Relaxed surfaces of Si2AgP3 (Cmc21)

Miller indices refer to the conventional cell with roughly a = 11.2 Å, b = 6.5 Å, c = 6.2 Å. A slab's termination, or an adsorbate's site, needn't be the most stable one. Unless it was free, the lattice is the bulk crystal's, which may come from another functional.

A (010) slab (8 Ag, 24 P and 16 Si atoms), relaxed in r2SCAN:
48
Lattice="6.2451 0 0 0 11.3241 0 0 0 25.512" pbc="T T F"
P 2.264 2.08 7.061
P 2.264 9.244 7.061
P 2.627 5.662 7.315
P 5.34 0 7.706
Ag 0.242 5.662 7.755
Si 0.314 1.789 7.891
Si 0.314 9.535 7.891
Ag 2.973 0 8.347
P 5.334 3.603 8.447
Si 2.977 3.74 8.395
Si 2.977 7.585 8.395
P 5.334 7.721 8.447
Ag 6.089 0 10.22
P 2.208 3.636 10.545
Si 6.155 3.806 10.548
Si 6.155 7.518 10.548
P 2.208 7.688 10.545
P 2.338 0 10.748
P 5.533 5.662 11.538
Ag 3.101 5.662 11.607
Si 3.011 1.864 11.714
P 5.332 1.984 11.663
P 5.332 9.341 11.663
Si 3.011 9.46 11.714
Si 6.134 1.864 13.798
P 2.209 1.984 13.849
P 2.209 9.341 13.849
Si 6.134 9.46 13.798
Ag 6.223 5.662 13.905
P 2.41 5.662 13.974
P 5.46 0 14.764
P 5.331 3.636 14.967
Si 3.032 3.806 14.964
Si 3.032 7.518 14.964
P 5.331 7.688 14.967
Ag 2.966 0 15.292
P 2.211 3.603 17.065
Si 6.099 3.74 17.117
Si 6.099 7.585 17.117
P 2.211 7.721 17.065
Ag 6.096 0 17.165
Si 3.436 1.789 17.621
Si 3.436 9.535 17.621
P 2.217 0 17.806
Ag 3.364 5.662 17.757
P 5.749 5.662 18.197
P 5.387 2.08 18.451
P 5.387 9.244 18.451
